Relaxed structures from a DFT study of a neutral Sn atom on Si's site in clean Si(001)-2×1, with its top layer of Ge

They can include metastable forms and reference structures, such as a clean host or a free molecule. Learned potentials proposed many of the starting structures, and made any amorphous part.

A slab (Ge16H32Si207Sn), relaxed in r2SCAN+rVV10 with the first 64 atoms held:
256
Lattice="15.3748 0 0 0 15.3748 0 0 0 32.5" pbc="T T F"
H 1.133 1.922 6
H 2.711 1.922 6
H 4.977 1.922 6
H 6.554 1.922 6
H 8.82 1.922 6
H 10.398 1.922 6
H 12.664 1.922 6
H 14.242 1.922 6
H 1.133 5.766 6
H 2.711 5.766 6
H 4.977 5.766 6
H 6.554 5.766 6
H 8.82 5.766 6
H 10.398 5.766 6
H 12.664 5.766 6
H 14.242 5.766 6
H 1.133 9.609 6
H 2.711 9.609 6
H 4.977 9.609 6
H 6.554 9.609 6
H 8.82 9.609 6
H 10.398 9.609 6
H 12.664 9.609 6
H 14.242 9.609 6
H 1.133 13.453 6
H 2.711 13.453 6
H 4.977 13.453 6
H 6.554 13.453 6
H 8.82 13.453 6
H 10.398 13.453 6
H 12.664 13.453 6
H 14.242 13.453 6
Si 0 1.922 6.968
Si 3.844 1.922 6.968
Si 7.687 1.922 6.968
Si 11.531 1.922 6.968
Si 0 5.766 6.968
Si 3.844 5.766 6.968
Si 7.687 5.766 6.968
Si 11.531 5.766 6.968
Si 0 9.609 6.968
Si 3.844 9.609 6.968
Si 7.687 9.609 6.968
Si 11.531 9.609 6.968
Si 0 13.453 6.968
Si 3.844 13.453 6.968
Si 7.687 13.453 6.968
Si 11.531 13.453 6.968
Si 0 0 8.327
Si 3.844 0 8.327
Si 7.687 0 8.327
Si 11.531 0 8.327
Si 0 3.844 8.327
Si 3.844 3.844 8.327
Si 7.687 3.844 8.327
Si 11.531 3.844 8.327
Si 0 7.687 8.327
Si 3.844 7.687 8.327
Si 7.687 7.687 8.327
Si 11.531 7.687 8.327
Si 0 11.531 8.327
Si 3.844 11.531 8.327
Si 7.687 11.531 8.327
Si 11.531 11.531 8.327
Si 1.921 0 9.677
Si 5.766 0 9.688
Si 9.609 0 9.681
Si 13.452 0 9.688
Si 1.922 3.843 9.681
Si 5.766 3.843 9.688
Si 9.61 3.843 9.682
Si 13.453 3.843 9.688
Si 1.922 7.687 9.68
Si 5.766 7.687 9.687
Si 9.609 7.687 9.682
Si 13.453 7.687 9.687
Si 1.922 11.532 9.681
Si 5.766 11.532 9.688
Si 9.61 11.531 9.682
Si 13.453 11.531 9.688
Si 1.921 1.918 11.033
Si 5.766 1.921 11.049
Si 9.61 1.921 11.038
Si 13.452 1.921 11.049
Si 1.922 5.766 11.036
Si 5.766 5.765 11.048
Si 9.609 5.766 11.038
Si 13.453 5.765 11.048
Si 1.922 9.609 11.036
Si 5.766 9.609 11.048
Si 9.609 9.609 11.038
Si 13.453 9.609 11.048
Si 1.921 13.456 11.033
Si 5.766 13.453 11.049
Si 9.61 13.454 11.038
Si 13.452 13.453 11.049
Si 0.008 1.918 12.399
Si 3.834 1.917 12.398
Si 7.695 1.921 12.404
Si 11.524 1.921 12.404
Si 0.007 5.765 12.4
Si 3.836 5.766 12.4
Si 7.693 5.765 12.402
Si 11.525 5.766 12.403
Si 0.008 9.609 12.4
Si 3.836 9.61 12.4
Si 7.694 9.609 12.402
Si 11.525 9.61 12.403
Si 0.008 13.456 12.399
Si 3.835 13.458 12.398
Si 7.695 13.453 12.403
Si 11.524 13.454 12.404
Si 0.014 0 13.764
Si 3.839 0 13.765
Si 7.702 0 13.765
Si 11.525 0 13.765
Si 0.012 3.84 13.754
Si 3.824 3.838 13.752
Si 7.694 3.843 13.762
Si 11.517 3.844 13.762
Si 0.014 7.687 13.76
Si 3.835 7.688 13.76
Si 7.699 7.687 13.761
Si 11.526 7.688 13.762
Si 0.012 11.534 13.754
Si 3.824 11.537 13.752
Si 7.694 11.531 13.762
Si 11.517 11.531 13.762
Si 1.927 0 15.144
Si 5.773 0 15.106
Si 9.615 0 15.146
Si 13.458 0 15.105
Si 1.918 3.843 15.14
Si 5.752 3.832 15.087
Si 9.605 3.847 15.146
Si 13.456 3.838 15.089
Si 1.925 7.687 15.142
Si 5.767 7.687 15.098
Si 9.612 7.687 15.14
Si 13.459 7.687 15.101
Si 1.918 11.532 15.14
Si 5.752 11.543 15.087
Si 9.605 11.528 15.146
Si 13.456 11.537 15.089
Si 5.749 5.751 16.431
Si 13.462 5.755 16.439
Si 5.749 9.624 16.431
Si 13.463 9.62 16.439
Si 1.924 1.923 16.512
Si 5.769 1.923 16.456
Si 9.612 1.924 16.514
Si 13.457 1.926 16.452
Si 1.919 5.765 16.51
Si 9.608 5.771 16.514
Si 1.919 9.61 16.51
Si 9.608 9.603 16.515
Si 13.457 13.449 16.452
Si 1.924 13.452 16.511
Si 5.769 13.452 16.456
Si 9.612 13.45 16.513
Si 3.876 1.924 17.843
Si 7.662 1.924 17.847
Si 11.566 1.929 17.841
Si 15.348 1.923 17.843
Si 7.633 5.748 17.817
Si 3.87 5.764 17.84
Si 11.576 5.752 17.827
Si 15.344 5.766 17.844
Si 3.87 9.611 17.84
Si 7.633 9.627 17.817
Si 11.576 9.622 17.827
Si 15.344 9.609 17.843
Si 11.566 13.445 17.841
Si 3.876 13.451 17.843
Si 7.662 13.451 17.847
Si 15.348 13.453 17.843
Si 7.456 7.688 19.115
Si 11.675 7.687 19.144
Si 3.878 0 19.2
Si 7.636 0 19.207
Si 11.577 0 19.187
Si 15.316 0 19.203
Si 3.912 3.846 19.204
Si 7.662 3.849 19.21
Si 11.6 3.848 19.212
Si 15.349 3.845 19.204
Si 3.842 7.688 19.201
Si 15.314 7.688 19.208
Si 3.912 11.529 19.204
Si 7.662 11.526 19.209
Si 11.6 11.526 19.212
Si 15.35 11.53 19.204
Si 1.906 0.001 20.466
Si 9.616 0 20.454
Si 1.947 3.843 20.467
Si 9.634 3.809 20.479
Si 1.89 7.688 20.469
Sn 9.541 7.687 20.518
Si 1.947 11.532 20.468
Si 9.634 11.565 20.479
Si 5.748 0 20.649
Si 13.435 0 20.649
Si 5.792 3.843 20.657
Si 13.482 3.844 20.659
Si 5.686 7.687 20.663
Si 13.457 7.687 20.672
Si 5.792 11.532 20.657
Si 13.482 11.531 20.659
Si 1.928 1.922 21.809
Si 9.623 1.893 21.798
Si 1.921 5.765 21.808
Si 1.921 9.61 21.809
Si 1.928 13.454 21.808
Si 9.623 13.481 21.798
Si 5.773 1.92 22.043
Si 13.454 1.919 22.045
Si 9.613 5.596 21.975
Si 9.614 9.778 21.975
Si 5.774 13.455 22.043
Si 13.454 13.455 22.045
Si 5.762 5.762 22.055
Si 13.45 5.758 22.063
Si 5.762 9.612 22.056
Si 13.45 9.616 22.063
Si 0.082 1.79 23.308
Si 7.787 1.802 23.283
Si 3.774 2.05 23.309
Si 11.457 2.056 23.313
Si 3.76 5.635 23.314
Si 0.082 5.89 23.314
Si 0.082 9.482 23.315
Si 3.76 9.74 23.315
Si 3.774 13.326 23.309
Si 11.457 13.32 23.313
Si 0.082 13.582 23.308
Si 7.787 13.572 23.284
Si 11.494 5.607 23.407
Si 7.717 5.876 23.409
Si 7.717 9.498 23.408
Si 11.494 9.769 23.407
Ge 2.912 0 24.121
Ge 10.594 0.001 24.107
Ge 0.942 3.839 24.125
Ge 2.903 7.688 24.126
Ge 10.618 7.688 24.146
Ge 0.942 11.533 24.125
Ge 8.598 3.844 24.194
Ge 8.599 11.53 24.194
Ge 0.532 -0.001 24.921
Ge 8.216 0 24.904
Ge 3.32 3.84 24.924
Ge 0.526 7.686 24.924
Ge 3.32 11.536 24.924
Ge 11.016 3.794 25.003
Ge 8.245 7.687 24.951
Ge 11.017 11.582 25.003

A slab (Ge16H32Si207Sn), relaxed in r2SCAN+rVV10 with the first 64 atoms held:
256
Lattice="15.3748 0 0 0 15.3748 0 0 0 32.5" pbc="T T F"
H 1.133 1.922 6
H 2.711 1.922 6
H 4.977 1.922 6
H 6.554 1.922 6
H 8.82 1.922 6
H 10.398 1.922 6
H 12.664 1.922 6
H 14.242 1.922 6
H 1.133 5.766 6
H 2.711 5.766 6
H 4.977 5.766 6
H 6.554 5.766 6
H 8.82 5.766 6
H 10.398 5.766 6
H 12.664 5.766 6
H 14.242 5.766 6
H 1.133 9.609 6
H 2.711 9.609 6
H 4.977 9.609 6
H 6.554 9.609 6
H 8.82 9.609 6
H 10.398 9.609 6
H 12.664 9.609 6
H 14.242 9.609 6
H 1.133 13.453 6
H 2.711 13.453 6
H 4.977 13.453 6
H 6.554 13.453 6
H 8.82 13.453 6
H 10.398 13.453 6
H 12.664 13.453 6
H 14.242 13.453 6
Si 0 1.922 6.968
Si 3.844 1.922 6.968
Si 7.687 1.922 6.968
Si 11.531 1.922 6.968
Si 0 5.766 6.968
Si 3.844 5.766 6.968
Si 7.687 5.766 6.968
Si 11.531 5.766 6.968
Si 0 9.609 6.968
Si 3.844 9.609 6.968
Si 7.687 9.609 6.968
Si 11.531 9.609 6.968
Si 0 13.453 6.968
Si 3.844 13.453 6.968
Si 7.687 13.453 6.968
Si 11.531 13.453 6.968
Si 0 0 8.327
Si 3.844 0 8.327
Si 7.687 0 8.327
Si 11.531 0 8.327
Si 0 3.844 8.327
Si 3.844 3.844 8.327
Si 7.687 3.844 8.327
Si 11.531 3.844 8.327
Si 0 7.687 8.327
Si 3.844 7.687 8.327
Si 7.687 7.687 8.327
Si 11.531 7.687 8.327
Si 0 11.531 8.327
Si 3.844 11.531 8.327
Si 7.687 11.531 8.327
Si 11.531 11.531 8.327
Si 5.766 -0.001 9.688
Si 9.609 -0.001 9.683
Si 1.921 3.843 9.682
Si 5.765 3.843 9.688
Si 9.609 3.843 9.683
Si 13.454 3.843 9.687
Si 1.921 7.688 9.682
Si 5.766 7.688 9.688
Si 9.61 7.688 9.683
Si 13.454 7.688 9.687
Si 1.92 11.535 9.679
Si 5.766 11.532 9.688
Si 9.608 11.532 9.683
Si 13.455 11.535 9.685
Si 1.92 15.371 9.679
Si 13.455 15.371 9.685
Si 1.916 1.916 11.031
Si 5.765 1.92 11.049
Si 9.609 1.92 11.039
Si 13.459 1.916 11.042
Si 1.92 5.766 11.038
Si 5.764 5.766 11.049
Si 9.61 5.766 11.039
Si 13.455 5.766 11.048
Si 1.916 9.615 11.031
Si 5.765 9.611 11.049
Si 9.609 9.611 11.039
Si 13.459 9.615 11.042
Si 1.922 13.453 11.041
Si 9.609 13.453 11.042
Si 5.766 13.453 11.052
Si 13.453 13.453 11.051
Si 0.006 1.919 12.404
Si 3.828 1.911 12.39
Si 7.693 1.922 12.406
Si 11.535 1.911 12.39
Si 0.007 5.765 12.406
Si 3.835 5.766 12.402
Si 7.693 5.766 12.402
Si 11.528 5.766 12.402
Si 0.006 9.611 12.404
Si 3.828 9.622 12.39
Si 7.693 9.609 12.406
Si 11.535 9.621 12.39
Si 0.006 13.453 12.406
Si 3.838 13.453 12.407
Si 7.693 13.453 12.408
Si 11.525 13.453 12.407
Si 3.822 3.828 13.743
Si 11.541 3.828 13.743
Si 3.815 7.705 13.742
Si 11.534 7.704 13.743
Si 0.006 -0.001 13.767
Si 3.83 0 13.766
Si 7.693 0 13.768
Si 11.519 0 13.766
Si 0.014 3.841 13.764
Si 7.7 3.846 13.764
Si 0.007 7.689 13.765
Si 7.694 7.685 13.765
Si 0.014 11.531 13.766
Si 3.838 11.532 13.767
Si 7.7 11.53 13.768
Si 11.526 11.532 13.767
Si 1.918 -0.001 15.148
Si 5.76 0.001 15.109
Si 9.605 0.001 15.148
Si 13.449 -0.001 15.108
Si 1.925 3.842 15.145
Si 5.747 3.823 15.076
Si 9.637 3.824 15.116
Si 13.46 3.842 15.105
Si 1.917 7.688 15.146
Si 5.738 7.71 15.076
Si 9.629 7.708 15.116
Si 13.45 7.689 15.105
Si 1.926 11.532 15.148
Si 5.77 11.53 15.11
Si 9.614 11.53 15.148
Si 13.458 11.532 15.108
Si 5.628 5.767 16.36
Si 9.746 5.766 16.42
Si 1.921 1.921 16.515
Si 5.761 1.923 16.463
Si 9.61 1.923 16.518
Si 13.454 1.921 16.459
Si 1.905 5.765 16.518
Si 13.475 5.765 16.458
Si 1.922 9.609 16.516
Si 5.764 9.609 16.466
Si 9.611 9.608 16.519
Si 13.455 9.61 16.459
Si 1.922 13.452 16.518
Si 5.766 13.453 16.463
Si 9.609 13.453 16.518
Si 13.453 13.453 16.462
Si 11.561 1.918 17.847
Si 15.346 1.921 17.848
Si 11.599 5.765 17.849
Si 11.562 9.611 17.848
Si 15.347 9.61 17.849
Si 3.87 1.918 17.851
Si 7.655 1.886 17.852
Si 3.839 5.766 17.851
Sn 7.658 5.768 17.861
Si 15.348 5.763 17.853
Si 3.871 9.611 17.852
Si 7.659 9.648 17.857
Si 3.873 13.454 17.852
Si 7.66 13.453 17.854
Si 11.56 13.453 17.85
Si 15.346 13.451 17.851
Si 3.91 -0.001 19.215
Si 11.596 -0.001 19.211
Si 15.349 0 19.209
Si 3.871 3.84 19.211
Si 11.554 3.839 19.207
Si 15.308 3.84 19.213
Si 3.914 7.691 19.213
Si 11.599 7.692 19.209
Si 15.352 7.688 19.21
Si 3.869 11.532 19.213
Si 11.555 11.531 19.21
Si 15.308 11.529 19.212
Si 7.621 11.551 19.22
Si 7.661 15.359 19.215
Si 7.614 3.701 19.32
Si 7.666 7.833 19.325
Si 1.945 0.001 20.478
Si 9.634 0.004 20.481
Si 1.899 3.841 20.478
Si 9.603 3.819 20.511
Si 1.949 7.691 20.478
Si 9.663 7.718 20.52
Si 1.897 11.532 20.479
Si 9.588 11.533 20.485
Si 5.788 -0.001 20.669
Si 13.478 -0.001 20.658
Si 5.713 3.815 20.704
Si 13.423 3.838 20.66
Si 5.769 7.715 20.704
Si 13.48 7.687 20.659
Si 5.735 11.533 20.67
Si 13.425 11.528 20.659
Si 1.925 1.92 21.824
Si 1.924 5.767 21.816
Si 9.606 5.766 21.821
Si 1.927 9.611 21.824
Si 1.918 13.454 21.82
Si 9.609 13.459 21.818
Si 9.632 1.907 21.855
Si 9.633 9.634 21.863
Si 13.451 5.763 22.048
Si 13.447 13.451 22.047
Si 5.749 1.902 22.092
Si 13.451 1.917 22.057
Si 5.767 5.765 22.063
Si 5.748 9.629 22.091
Si 13.455 9.607 22.055
Si 5.76 13.454 22.063
Si 0.076 2.049 23.318
Si 7.766 2.047 23.337
Si 0.076 5.636 23.313
Si 7.768 5.64 23.327
Si 3.763 5.888 23.324
Si 11.453 5.881 23.317
Si 0.078 9.738 23.32
Si 7.764 9.748 23.341
Si 0.067 13.323 23.315
Si 7.767 13.327 23.321
Si 3.755 13.578 23.329
Si 11.45 13.571 23.315
Si 3.752 1.773 23.352
Si 11.472 1.769 23.356
Si 3.754 9.49 23.351
Si 11.481 9.479 23.362
Ge 2.9 3.837 24.139
Ge 10.603 3.827 24.141
Ge 0.933 7.685 24.133
Ge 8.624 7.694 24.139
Ge 0.924 15.37 24.137
Ge 8.63 15.372 24.149
Ge 2.881 11.536 24.152
Ge 10.608 11.522 24.155
Ge 0.519 3.845 24.926
Ge 8.221 3.846 24.937
Ge 3.309 7.678 24.939
Ge 11.005 7.666 24.937
Ge 0.5 11.535 24.932
Ge 8.218 11.544 24.946
Ge 11.014 15.344 24.955
Ge 3.295 15.357 24.953

A slab (Ge16H32Si207Sn), relaxed in r2SCAN+rVV10 with the first 64 atoms held:
256
Lattice="15.3748 0 0 0 15.3748 0 0 0 32.5" pbc="T T F"
H 1.133 1.922 6
H 2.711 1.922 6
H 4.977 1.922 6
H 6.554 1.922 6
H 8.82 1.922 6
H 10.398 1.922 6
H 12.664 1.922 6
H 14.242 1.922 6
H 1.133 5.766 6
H 2.711 5.766 6
H 4.977 5.766 6
H 6.554 5.766 6
H 8.82 5.766 6
H 10.398 5.766 6
H 12.664 5.766 6
H 14.242 5.766 6
H 1.133 9.609 6
H 2.711 9.609 6
H 4.977 9.609 6
H 6.554 9.609 6
H 8.82 9.609 6
H 10.398 9.609 6
H 12.664 9.609 6
H 14.242 9.609 6
H 1.133 13.453 6
H 2.711 13.453 6
H 4.977 13.453 6
H 6.554 13.453 6
H 8.82 13.453 6
H 10.398 13.453 6
H 12.664 13.453 6
H 14.242 13.453 6
Si 0 1.922 6.968
Si 3.844 1.922 6.968
Si 7.687 1.922 6.968
Si 11.531 1.922 6.968
Si 0 5.766 6.968
Si 3.844 5.766 6.968
Si 7.687 5.766 6.968
Si 11.531 5.766 6.968
Si 0 9.609 6.968
Si 3.844 9.609 6.968
Si 7.687 9.609 6.968
Si 11.531 9.609 6.968
Si 0 13.453 6.968
Si 3.844 13.453 6.968
Si 7.687 13.453 6.968
Si 11.531 13.453 6.968
Si 0 0 8.327
Si 3.844 0 8.327
Si 7.687 0 8.327
Si 11.531 0 8.327
Si 0 3.844 8.327
Si 3.844 3.844 8.327
Si 7.687 3.844 8.327
Si 11.531 3.844 8.327
Si 0 7.687 8.327
Si 3.844 7.687 8.327
Si 7.687 7.687 8.327
Si 11.531 7.687 8.327
Si 0 11.531 8.327
Si 3.844 11.531 8.327
Si 7.687 11.531 8.327
Si 11.531 11.531 8.327
Si 5.766 -0.001 9.688
Si 9.608 -0.001 9.683
Si 1.921 3.843 9.682
Si 5.766 3.843 9.688
Si 9.61 3.843 9.683
Si 13.454 3.843 9.687
Si 1.921 7.688 9.682
Si 5.765 7.688 9.688
Si 9.609 7.688 9.683
Si 13.454 7.688 9.687
Si 1.92 11.535 9.679
Si 5.766 11.532 9.688
Si 9.609 11.532 9.683
Si 13.455 11.535 9.685
Si 1.92 15.371 9.679
Si 13.455 15.371 9.685
Si 1.916 1.916 11.031
Si 5.765 1.921 11.049
Si 9.609 1.92 11.039
Si 13.459 1.916 11.042
Si 1.92 5.765 11.038
Si 5.764 5.765 11.049
Si 9.61 5.765 11.039
Si 13.455 5.766 11.048
Si 1.916 9.615 11.031
Si 5.765 9.611 11.049
Si 9.609 9.611 11.039
Si 13.459 9.615 11.042
Si 1.922 13.453 11.041
Si 9.609 13.453 11.042
Si 5.766 13.453 11.051
Si 13.453 13.453 11.051
Si 0.007 1.919 12.404
Si 3.828 1.91 12.39
Si 7.694 1.922 12.406
Si 11.535 1.911 12.391
Si 0.006 5.765 12.406
Si 3.835 5.766 12.402
Si 7.693 5.765 12.402
Si 11.528 5.766 12.402
Si 0.006 9.612 12.404
Si 3.828 9.621 12.39
Si 7.693 9.609 12.406
Si 11.534 9.621 12.39
Si 0.006 13.453 12.406
Si 3.838 13.454 12.407
Si 7.693 13.453 12.408
Si 11.525 13.453 12.407
Si 3.815 3.827 13.743
Si 11.534 3.828 13.743
Si 3.822 7.704 13.743
Si 11.541 7.704 13.743
Si 0.014 -0.001 13.766
Si 3.838 0 13.767
Si 7.7 0 13.768
Si 11.526 0 13.767
Si 0.007 3.841 13.765
Si 7.694 3.846 13.765
Si 0.014 7.689 13.764
Si 7.7 7.684 13.764
Si 0.006 11.532 13.767
Si 3.83 11.532 13.766
Si 7.693 11.53 13.768
Si 11.519 11.532 13.766
Si 1.926 0 15.148
Si 5.77 0.001 15.11
Si 9.614 0.001 15.148
Si 13.458 -0.001 15.108
Si 1.917 3.843 15.146
Si 5.738 3.821 15.076
Si 9.629 3.823 15.116
Si 13.45 3.842 15.105
Si 1.925 7.689 15.145
Si 5.747 7.708 15.076
Si 9.637 7.707 15.116
Si 13.46 7.689 15.105
Si 1.918 11.532 15.148
Si 5.76 11.531 15.109
Si 9.605 11.53 15.148
Si 13.448 11.533 15.108
Si 5.628 5.764 16.361
Si 9.745 5.765 16.42
Si 1.922 1.922 16.516
Si 5.764 1.922 16.465
Si 9.611 1.922 16.519
Si 13.455 1.921 16.459
Si 1.905 5.766 16.517
Si 13.474 5.766 16.459
Si 1.921 9.61 16.516
Si 5.761 9.608 16.462
Si 9.61 9.608 16.519
Si 13.454 9.61 16.458
Si 1.922 13.454 16.518
Si 5.766 13.453 16.464
Si 9.609 13.453 16.517
Si 13.453 13.453 16.462
Si 11.562 1.919 17.848
Si 15.346 1.922 17.849
Si 11.599 5.765 17.849
Si 11.561 9.613 17.847
Si 15.345 9.61 17.848
Si 3.871 1.92 17.852
Si 7.659 1.883 17.856
Si 3.838 5.765 17.851
Sn 7.658 5.763 17.861
Si 15.347 5.768 17.852
Si 3.87 9.612 17.851
Si 7.655 9.645 17.852
Si 3.873 13.452 17.852
Si 7.66 13.453 17.853
Si 11.56 13.452 17.85
Si 15.346 13.455 17.851
Si 3.869 -0.001 19.213
Si 11.555 0 19.21
Si 15.308 0.003 19.212
Si 3.914 3.84 19.213
Si 11.599 3.839 19.209
Si 15.352 3.843 19.21
Si 3.871 7.692 19.211
Si 11.553 7.692 19.206
Si 15.308 7.692 19.213
Si 3.91 11.532 19.215
Si 7.66 11.547 19.215
Si 11.596 11.531 19.211
Si 15.349 11.531 19.209
Si 7.62 15.355 19.22
Si 7.665 3.698 19.325
Si 7.613 7.83 19.32
Si 1.897 0.002 20.479
Si 1.948 3.842 20.478
Si 9.663 3.812 20.519
Si 1.899 7.691 20.478
Si 9.603 7.712 20.511
Si 1.944 11.531 20.478
Si 9.634 11.526 20.48
Si 9.588 15.372 20.485
Si 13.425 0.003 20.659
Si 5.769 3.816 20.704
Si 13.48 3.844 20.659
Si 5.713 7.716 20.705
Si 13.422 7.692 20.659
Si 5.788 11.533 20.669
Si 13.478 11.532 20.658
Si 5.735 15.372 20.67
Si 1.927 1.922 21.825
Si 1.923 5.766 21.816
Si 9.606 5.764 21.82
Si 1.924 9.613 21.825
Si 9.609 13.446 21.818
Si 1.918 13.453 21.819
Si 9.633 1.897 21.863
Si 9.632 9.623 21.855
Si 13.45 5.768 22.048
Si 13.447 13.455 22.047
Si 5.748 1.903 22.09
Si 13.455 1.923 22.056
Si 5.767 5.766 22.063
Si 5.748 9.63 22.092
Si 13.45 9.614 22.056
Si 5.759 13.452 22.063
Si 0.078 1.79 23.321
Si 7.763 1.783 23.34
Si 3.762 5.642 23.324
Si 11.452 5.651 23.317
Si 0.076 5.892 23.313
Si 7.768 5.891 23.327
Si 0.075 9.479 23.319
Si 7.766 9.485 23.336
Si 3.755 13.328 23.329
Si 11.45 13.335 23.315
Si 0.069 13.579 23.314
Si 7.766 13.579 23.321
Si 3.754 2.041 23.35
Si 11.481 2.053 23.363
Si 3.751 9.758 23.352
Si 11.472 9.763 23.356
Ge 0.933 3.843 24.133
Ge 8.624 3.838 24.139
Ge 2.9 7.694 24.138
Ge 10.603 7.705 24.141
Ge 0.924 11.532 24.137
Ge 8.63 11.534 24.149
Ge 10.608 0.009 24.155
Ge 2.881 15.37 24.151
Ge 3.309 3.853 24.94
Ge 11.005 3.865 24.938
Ge 0.518 7.683 24.926
Ge 8.221 7.685 24.937
Ge 0.5 15.367 24.932
Ge 8.217 15.363 24.946
Ge 3.294 11.548 24.954
Ge 11.014 11.562 24.955
